Relaxed point defects in Ca4ZrTi3Ge4O20 (P-1)

Each is one defect in a periodic cell, named by the atoms that it adds and removes. Nearby atoms may have rearranged, and its site needn't be the most stable one. Unless it was free, the lattice is the bulk crystal's, which may come from another functional.

As in place of one Ti atom (AsCa12Ge12O60Ti8Zr3, charge +1), relaxed in r2SCAN:
96
Lattice="-6.3004 8.1065 -0.1263 7.1966 2.9324 7.4232 6.5007 5.0734 -7.2727" pbc="T T T"
Zr 0.195 13.173 -7.39
Ge 0.976 10.138 -5.995
O 5.686 6.11 -5.767
Ti 5.076 7.856 -5.426
O 3.207 7.175 -5.136
O 4.437 9.566 -5.04
O 3.955 12.219 -4.873
O 1.855 10.315 -4.482
Ca 5.654 4.955 -3.789
O 1.304 5.649 -3.786
O 7.954 5.596 -3.702
Ti 3.628 10.621 -3.678
Ti 3.256 2.54 -3.625
O 5.583 7.504 -3.522
Ca 1.196 8.209 -3.503
Ca 7.877 8.16 -3.418
O -1.237 10.917 -3.027
O 5.436 10.941 -2.927
O -3.401 9.031 -2.556
O 3.292 9.016 -2.489
Ge -2.358 7.631 -2.33
Ge 4.35 7.619 -2.251
O 2.832 11.64 -2.316
O 2.486 3.572 -2.249
O 3.689 5.962 -2.203
O 4.04 14.045 -2.228
Ge 10.999 7.595 -2.143
Ti 1.818 5.292 -1.878
Ti 2.163 13.362 -1.921
O -0.051 4.635 -1.583
O 7.065 12.715 -1.553
O 6.593 4.621 -1.478
O 1.24 7.029 -1.538
O 7.884 6.985 -1.459
Ge -0.423 11.106 -1.475
Ge 6.295 11.09 -1.399
O 7.39 9.741 -1.164
O 0.701 9.772 -1.244
O -1.575 7.728 -0.76
O 5.088 7.751 -0.659
O 11.758 7.722 -0.562
Ca 2.49 2.401 -0.276
Ca 2.897 10.447 -0.346
Ca 9.567 10.385 -0.245
O -1.912 3.159 -0.095
O 4.736 3.141 0.01
Zr 7.029 8.041 0.049
Zr 0.363 8.064 -0.044
O 5.151 11.268 -0.049
O 2.644 12.954 0.021
O 9.303 12.962 0.021
O 2.3 4.917 0.065
Ca -2.118 5.672 0.272
Ca 4.535 5.655 0.328
Ca 4.847 13.759 0.353
O -4.365 8.404 0.574
O 2.26 8.391 0.746
O 8.965 8.318 0.776
O 0.027 6.374 1.183
O 7.045 14.392 1.207
O 6.693 6.351 1.285
Ge 1.157 5.046 1.42
O 0.454 3.415 1.526
Ge 7.815 5.012 1.509
O -0.503 9.135 1.475
O 6.162 9.098 1.549
O 0.768 11.515 1.545
O 7.477 11.449 1.599
Ti 5.22 2.734 1.936
Ti 5.59 10.826 1.903
Ge -3.623 8.528 2.165
O 3.705 10.17 2.224
O 3.346 2.079 2.26
O 4.513 4.491 2.325
Ge 3.065 8.515 2.299
O 4.927 12.533 2.3
Ge 9.721 8.462 2.358
O 4.118 7.123 2.518
O 10.782 7.067 2.597
O 1.959 5.238 2.98
O 8.641 5.2 3.056
Ca -0.498 7.967 3.434
Ca 6.236 7.878 3.483
O 1.862 8.59 3.641
Ti 3.782 5.5 3.659
O -0.574 10.525 3.727
O 6.065 10.415 3.823
Ca 1.708 11.216 3.863
O 5.561 5.8 4.432
O 3.455 3.943 4.903
O 2.944 6.636 5.106
O 4.12 8.894 5.171
As 2.349 8.244 5.444
O 1.784 9.864 5.801
Ge 6.414 5.954 5.964
O 7.514 4.582 6.154

As in place of one Ti atom (AsCa12Ge12O60Ti8Zr3, atomic moments summing to 0.9 μB), loosely relaxed in r2SCAN:
96
Lattice="-6.3004 8.1065 -0.1263 7.1966 2.9324 7.4232 6.5007 5.0734 -7.2727" pbc="T T T"
O -0.117 11.475 -6.193
Ge 1.005 10.143 -5.944
O 5.668 6.122 -5.768
Ti 5.077 7.857 -5.432
O 3.2 7.18 -5.127
O 4.399 9.566 -5.047
O 3.946 12.207 -4.876
O 1.813 10.323 -4.388
Ca 5.669 4.956 -3.803
O 1.303 5.644 -3.788
O 7.965 5.601 -3.702
Ti 3.625 10.608 -3.67
Ti 3.268 2.548 -3.645
O 5.589 7.512 -3.52
Ca 1.21 8.2 -3.491
Ca 7.891 8.171 -3.414
O -1.227 10.932 -3.039
O 5.436 10.896 -2.949
O -3.37 9.048 -2.572
O 3.297 9.009 -2.475
O 2.493 3.575 -2.264
Ge -2.316 7.652 -2.339
O 2.862 11.653 -2.294
O 3.69 5.963 -2.212
Ge 4.359 7.616 -2.246
O 4.051 14.045 -2.243
Ge 11.016 7.596 -2.149
Ti 1.819 5.293 -1.879
Ti 2.182 13.369 -1.92
O -0.046 4.642 -1.578
O 6.614 4.618 -1.484
O 1.231 7.02 -1.535
O 7.889 6.99 -1.457
Ge -0.414 11.108 -1.486
O 6.928 12.731 -1.514
Ge 6.252 11.081 -1.398
O 0.707 9.771 -1.256
O 7.369 9.746 -1.158
O -1.566 7.773 -0.753
O 5.099 7.732 -0.655
O 11.766 7.707 -0.56
Ca 2.512 2.384 -0.304
Ca 2.872 10.467 -0.328
Ca 9.553 10.414 -0.217
O -1.908 3.163 -0.097
O 4.745 3.142 -0.005
Zr 0.366 8.08 -0.027
O 5.11 11.207 -0.039
O 2.671 12.982 0.022
O 2.308 4.902 0.057
Zr 7.034 8.046 0.052
O 9.368 12.937 0.142
Ca -2.115 5.684 0.26
Ca 4.914 13.715 0.297
Ca 4.538 5.652 0.356
O -4.36 8.412 0.578
O 2.302 8.387 0.688
O 8.964 8.331 0.778
O 0.036 6.371 1.173
O 6.701 6.349 1.279
Ge 1.163 5.041 1.41
O 0.444 3.42 1.531
Ge 7.831 5.019 1.503
O -0.482 9.132 1.48
O 0.804 11.508 1.507
O 6.171 9.094 1.564
O 7.471 11.46 1.604
Ti 5.228 2.765 1.944
Ti 5.601 10.828 1.904
Ge -3.612 8.531 2.164
O 3.716 10.168 2.229
O 3.358 2.076 2.254
O 4.546 4.463 2.321
Ge 3.059 8.515 2.268
O 4.93 12.545 2.276
Ge 9.724 8.463 2.357
O 4.116 7.122 2.504
O 10.793 7.077 2.591
O 1.973 5.225 2.959
O 8.65 5.203 3.053
Ca -0.505 7.969 3.442
Ca 6.213 7.91 3.514
O 1.818 8.597 3.552
Ti 3.773 5.537 3.696
O -0.552 10.526 3.725
O 6.112 10.477 3.813
Ca 1.734 11.202 3.832
O 5.592 5.802 4.416
O 3.454 3.913 4.902
O 2.976 6.519 5.1
O 4.229 8.911 5.116
As 2.343 8.267 5.429
O 1.775 9.967 5.769
Ge 6.418 5.959 5.962
O 7.532 4.609 6.174
Zr 0.903 11.03 7.293

As in place of one Ti atom (AsCa12Ge12O60Ti8Zr3, charge -1), loosely relaxed in r2SCAN:
96
Lattice="-6.3004 8.1065 -0.1263 7.1966 2.9324 7.4232 6.5007 5.0734 -7.2727" pbc="T T T"
O -0.113 11.509 -6.155
Ge 1.004 10.174 -5.874
O 5.636 6.133 -5.773
Ti 5.071 7.869 -5.421
O 3.182 7.192 -5.102
O 4.357 9.56 -5.039
O 3.935 12.194 -4.867
O 1.751 10.339 -4.283
Ca 5.677 4.954 -3.822
O 1.294 5.633 -3.788
O 7.968 5.612 -3.715
Ti 3.602 10.594 -3.645
O 5.576 7.5 -3.512
Ca 1.205 8.191 -3.472
Ca 7.886 8.175 -3.418
O -1.227 10.939 -3.068
O 5.425 10.814 -2.961
O -3.358 9.068 -2.581
O 3.276 8.99 -2.463
O 2.483 3.573 -2.28
Ge -2.306 7.672 -2.341
O 2.885 11.657 -2.265
O 4.033 14.04 -2.302
O 3.687 5.958 -2.183
Ge 4.352 7.611 -2.233
Ge 11.037 7.572 -2.186
Ti 1.804 5.279 -1.878
Ti 2.194 13.385 -1.93
O -0.069 4.653 -1.578
O 6.631 4.604 -1.507
O 1.224 7.003 -1.533
O 7.876 6.994 -1.459
Ge -0.406 11.1 -1.519
O 6.62 12.787 -1.45
Ge 6.167 11.086 -1.38
O 0.697 9.748 -1.284
O 0.359 1.725 -1.171
O 7.362 9.809 -1.128
O 5.112 7.746 -0.654
O -1.568 7.784 -0.748
O 11.773 7.686 -0.591
Ca 2.534 2.364 -0.324
Ca 2.81 10.486 -0.297
O -1.901 3.175 -0.084
Ca 9.494 10.544 -0.095
O 4.753 3.128 -0.043
Zr 0.368 8.075 -0.018
Zr 7.047 8.076 0.045
O 5.032 11.092 -0.005
O 2.696 13.021 0.005
O 2.3 4.877 0.059
Ca 4.978 13.658 0.222
Ca -2.113 5.686 0.268
O 9.427 12.966 0.304
Ca 4.538 5.662 0.358
O -4.363 8.402 0.578
O 2.327 8.372 0.658
O 8.969 8.363 0.773
O 0.041 6.363 1.181
O 6.711 6.353 1.245
Ge 1.175 5.042 1.425
O 0.853 11.489 1.437
Ge 7.838 5.026 1.475
O -0.465 9.109 1.472
O 0.432 3.435 1.58
O 6.2 9.087 1.591
O 7.454 11.485 1.603
Ti 5.234 2.775 1.913
Ti 5.587 10.812 1.907
O 3.37 2.07 2.203
Ge -3.603 8.529 2.157
O 4.627 4.445 2.271
Ge 3.056 8.495 2.258
O 3.721 10.152 2.254
O 4.927 12.547 2.254
Ge 9.718 8.468 2.358
O 4.122 7.112 2.504
O 10.794 7.092 2.596
O 1.997 5.24 2.964
O 8.656 5.199 3.026
Ca -0.505 7.947 3.449
Ca 6.19 7.903 3.532
O 1.779 8.635 3.48
Ti 3.799 5.508 3.748
O -0.529 10.506 3.692
Ti 10.465 5.487 3.75
O 6.125 10.5 3.817
Ca 1.749 11.187 3.772
O 5.707 5.716 4.364
O 3.432 3.819 4.808
O 4.235 8.946 5.095
O 3.249 6.38 5.16
As 2.326 8.361 5.431
O 1.775 10.07 5.736
Ge 6.409 5.959 5.959
Zr 7.197 2.938 7.417

As in place of one Ti atom (AsCa12Ge12O60Ti8Zr3, charge +1), loosely relaxed in HSE06:
96
Lattice="-6.3004 8.1065 -0.1263 7.1966 2.9324 7.4232 6.5007 5.0734 -7.2727" pbc="T T T"
Zr 6.492 5.069 -7.257
O -0.136 11.464 -6.218
Ge 0.982 10.141 -5.994
O 5.686 6.12 -5.776
Ti 5.076 7.858 -5.424
O 3.223 7.162 -5.136
O 4.434 9.565 -5.034
O 3.937 12.22 -4.869
O 1.866 10.305 -4.49
Ca 5.652 4.958 -3.796
O 1.31 5.653 -3.781
O 7.961 5.598 -3.696
Ti 3.628 10.621 -3.675
Ti 3.254 2.541 -3.627
O 5.575 7.5 -3.526
Ca 1.199 8.208 -3.493
Ca 7.875 8.158 -3.409
O -1.251 10.927 -3.017
O 5.429 10.955 -2.919
O -3.39 9.026 -2.566
O 3.309 9.012 -2.49
O 2.485 3.573 -2.256
Ge -2.354 7.628 -2.328
O 2.834 11.642 -2.323
O 3.673 5.972 -2.201
Ge 4.354 7.612 -2.249
O 4.027 14.06 -2.225
Ge 11.006 7.594 -2.14
Ti 1.815 5.289 -1.878
Ti 2.162 13.361 -1.92
O -0.039 4.613 -1.591
O 7.081 12.7 -1.567
O 6.606 4.6 -1.488
O 1.235 7.017 -1.528
O 7.883 6.974 -1.451
Ge -0.425 11.102 -1.477
Ge 6.294 11.091 -1.4
O 7.375 9.739 -1.16
O 0.685 9.763 -1.243
O -1.557 7.715 -0.771
O 5.105 7.734 -0.669
O 11.779 7.701 -0.571
Ca 2.899 10.445 -0.357
Ca 2.495 2.399 -0.286
Ca 9.569 10.381 -0.254
O -1.906 3.162 -0.091
O 4.745 3.141 0.012
Zr 7.03 8.041 0.048
Zr 0.363 8.06 -0.044
O 5.16 11.272 -0.048
O 2.636 12.951 0.021
O 9.295 12.962 0.015
O 2.293 4.911 0.063
Ca -2.116 5.676 0.281
Ca 4.533 5.655 0.336
Ca 4.843 13.762 0.368
O -4.383 8.416 0.583
O 8.947 8.334 0.786
O 2.242 8.405 0.755
O 0.045 6.379 1.179
O 6.707 6.355 1.279
Ge 1.16 5.046 1.422
O 0.442 3.432 1.542
Ge 7.816 5.012 1.51
O -0.504 9.142 1.466
O 6.168 9.112 1.537
O 0.751 11.534 1.553
O 7.467 11.469 1.606
Ti 5.222 2.728 1.935
Ti 5.592 10.828 1.902
Ge -3.63 8.53 2.165
O 3.721 10.156 2.221
O 3.358 2.065 2.26
O 4.513 4.488 2.333
Ge 3.059 8.518 2.297
O 4.927 12.531 2.308
Ge 9.715 8.467 2.358
O 4.102 7.125 2.523
O 10.767 7.072 2.605
O 1.972 5.228 2.973
O 8.654 5.191 3.044
Ca -0.499 7.965 3.422
Ca 6.241 7.879 3.468
O 1.87 8.6 3.646
Ti 3.788 5.495 3.651
O -0.581 10.517 3.723
O 6.056 10.414 3.818
Ca 1.705 11.224 3.867
O 5.549 5.815 4.44
O 3.469 3.939 4.9
O 2.95 6.643 5.1
O 4.107 8.91 5.17
As 2.349 8.247 5.442
O 1.775 9.86 5.809
Ge 6.409 5.95 5.964
O 7.5 4.578 6.161

As in place of one Ti atom (AsCa12Ge12O60Ti8Zr3, atomic moments summing to 0.9 μB), loosely relaxed in HSE06:
96
Lattice="-6.3004 8.1065 -0.1263 7.1966 2.9324 7.4232 6.5007 5.0734 -7.2727" pbc="T T T"
Zr 6.492 5.072 -7.254
O -0.13 11.478 -6.192
Ge 0.988 10.15 -5.973
O 5.682 6.116 -5.773
Ti 5.084 7.86 -5.429
O 3.226 7.158 -5.141
O 4.438 9.56 -5.031
O 3.932 12.205 -4.871
O 1.864 10.296 -4.461
Ca 5.651 4.955 -3.799
O 1.303 5.66 -3.78
O 7.963 5.573 -3.7
Ti 3.637 10.621 -3.67
Ti 3.246 2.547 -3.62
O 5.592 7.505 -3.529
Ca 1.187 8.217 -3.466
Ca 7.924 8.156 -3.419
O -1.245 10.924 -3.038
O 5.434 10.968 -2.921
O -3.392 9.024 -2.574
O 3.321 9.008 -2.49
O 2.487 3.57 -2.261
Ge -2.356 7.625 -2.337
Ge 4.366 7.607 -2.257
O 2.84 11.631 -2.317
O 3.681 5.97 -2.221
O 4.032 14.042 -2.226
Ge 11.007 7.586 -2.141
Ti 1.81 5.311 -1.867
Ti 2.172 13.358 -1.926
O -0.028 4.625 -1.566
O 6.615 4.585 -1.493
O 1.244 7.015 -1.519
O 7.87 6.961 -1.457
Ge -0.427 11.091 -1.493
O 7.047 12.735 -1.532
Ge 6.294 11.108 -1.398
O 0.684 9.749 -1.271
O 7.36 9.744 -1.152
O -1.566 7.707 -0.781
O 5.105 7.725 -0.671
O 11.797 7.664 -0.569
Ca 2.489 2.411 -0.276
Ca 9.581 10.353 -0.273
Ca 2.884 10.45 -0.349
O -1.903 3.159 -0.091
O 4.736 3.113 -0.021
Zr 7.029 8.04 0.042
Zr 0.336 8.085 -0.006
O 5.151 11.269 -0.049
O 2.647 12.96 0.017
O 9.303 13.01 0.049
O 2.296 4.911 0.057
Ca -2.111 5.666 0.274
Ca 4.522 5.662 0.382
Ca 4.857 13.751 0.36
O -4.378 8.414 0.578
O 2.236 8.43 0.743
O 8.944 8.326 0.793
O 0.03 6.361 1.154
O 6.716 6.35 1.274
Ge 1.151 5.039 1.411
O 0.439 3.415 1.503
Ge 7.821 5.004 1.503
O -0.515 9.107 1.469
O 6.179 9.125 1.527
O 0.79 11.507 1.524
O 7.464 11.481 1.61
Ti 5.211 2.794 1.937
Ti 5.585 10.837 1.9
Ge -3.625 8.525 2.16
O 3.716 10.177 2.211
O 3.336 2.06 2.266
O 4.546 4.412 2.279
Ge 3.063 8.528 2.285
O 4.926 12.538 2.302
O 4.133 7.165 2.449
Ge 9.711 8.469 2.365
O 10.763 7.075 2.606
O 1.937 5.206 2.958
O 8.65 5.186 3.042
Ca -0.503 7.995 3.424
Ca 6.231 7.877 3.453
O 1.876 8.601 3.643
Ti 3.758 5.555 3.696
O -0.569 10.504 3.729
O 6.056 10.417 3.811
Ca 1.701 11.213 3.855
O 5.579 5.848 4.443
O 3.44 3.89 4.973
O 2.886 6.648 5.181
O 4.106 8.91 5.161
As 2.336 8.259 5.46
O 1.781 9.879 5.805
Ge 6.42 5.958 5.964
O 7.503 4.58 6.17

As in place of one Ti atom (AsCa12Ge12O60Ti8Zr3, charge -1), loosely relaxed in HSE06:
96
Lattice="-6.3004 8.1065 -0.1263 7.1966 2.9324 7.4232 6.5007 5.0734 -7.2727" pbc="T T T"
Zr 6.491 5.096 -7.258
O -0.088 11.519 -6.155
Ge 1.013 10.176 -5.864
O 5.634 6.143 -5.777
Ti 5.063 7.876 -5.418
O 3.195 7.184 -5.094
O 4.36 9.559 -5.028
O 3.917 12.194 -4.86
O 1.76 10.313 -4.277
Ca 5.679 4.959 -3.83
O 1.303 5.636 -3.785
O 7.975 5.619 -3.717
Ti 3.6 10.589 -3.639
O 5.566 7.495 -3.513
Ca 1.204 8.18 -3.459
Ca 7.881 8.174 -3.407
O -1.234 10.951 -3.066
O 5.404 10.817 -2.95
O -3.345 9.073 -2.591
O 3.289 8.985 -2.459
O 2.487 3.575 -2.292
Ge -2.304 7.678 -2.344
O 2.882 11.659 -2.274
O 4.016 14.051 -2.307
O 3.672 5.965 -2.176
Ge 4.354 7.602 -2.229
Ge 11.044 7.561 -2.193
Ti 1.801 5.276 -1.877
Ti 2.196 13.386 -1.94
O -0.062 4.637 -1.591
O 6.649 4.584 -1.528
O 1.228 6.987 -1.521
O 7.875 6.985 -1.451
Ge -0.406 11.097 -1.526
Ge 6.144 11.089 -1.373
O 6.567 12.785 -1.445
O 0.682 9.742 -1.28
O 0.347 1.721 -1.166
O 7.337 9.81 -1.123
O -1.556 7.759 -0.762
O 5.126 7.719 -0.661
O 11.8 7.665 -0.612
Ca 2.541 2.361 -0.344
Ca 2.799 10.489 -0.306
O 4.763 3.126 -0.051
O -1.897 3.173 -0.083
Ca 9.486 10.558 -0.105
Zr 0.368 8.073 -0.013
Zr 7.046 8.077 0.041
O 5.019 11.077 0.005
O 2.691 13.021 -0.006
O 2.289 4.865 0.056
Ca 4.988 13.646 0.218
Ca -2.118 5.686 0.293
O 9.434 12.969 0.328
Ca 4.531 5.659 0.368
O -4.376 8.421 0.582
O 2.312 8.396 0.678
O 8.954 8.388 0.783
O 0.061 6.366 1.183
O 6.733 6.361 1.247
Ge 1.177 5.035 1.427
O 0.856 11.502 1.442
Ge 7.848 5.027 1.467
O -0.452 9.105 1.465
O 0.408 3.451 1.594
O 6.201 9.098 1.58
O 7.431 11.508 1.612
Ti 5.24 2.778 1.911
Ti 5.586 10.811 1.907
O 3.393 2.05 2.196
Ge -3.606 8.531 2.152
O 4.65 4.427 2.254
Ge 3.06 8.505 2.262
O 3.739 10.146 2.272
O 4.931 12.548 2.26
Ge 9.716 8.476 2.358
O 4.109 7.116 2.507
O 10.781 7.098 2.594
O 2.011 5.212 2.953
O 8.671 5.197 3.01
Ca -0.508 7.947 3.444
Ca 6.208 7.881 3.5
O 1.801 8.664 3.504
Ti 10.469 5.494 3.741
O -0.531 10.495 3.684
Ti 3.8 5.5 3.76
O 6.117 10.482 3.816
Ca 1.738 11.217 3.768
O 5.715 5.716 4.365
O 3.444 3.804 4.803
O 3.273 6.335 5.148
O 4.174 8.98 5.101
As 2.328 8.423 5.417
O 1.787 10.084 5.737
Ge 6.406 5.957 5.958
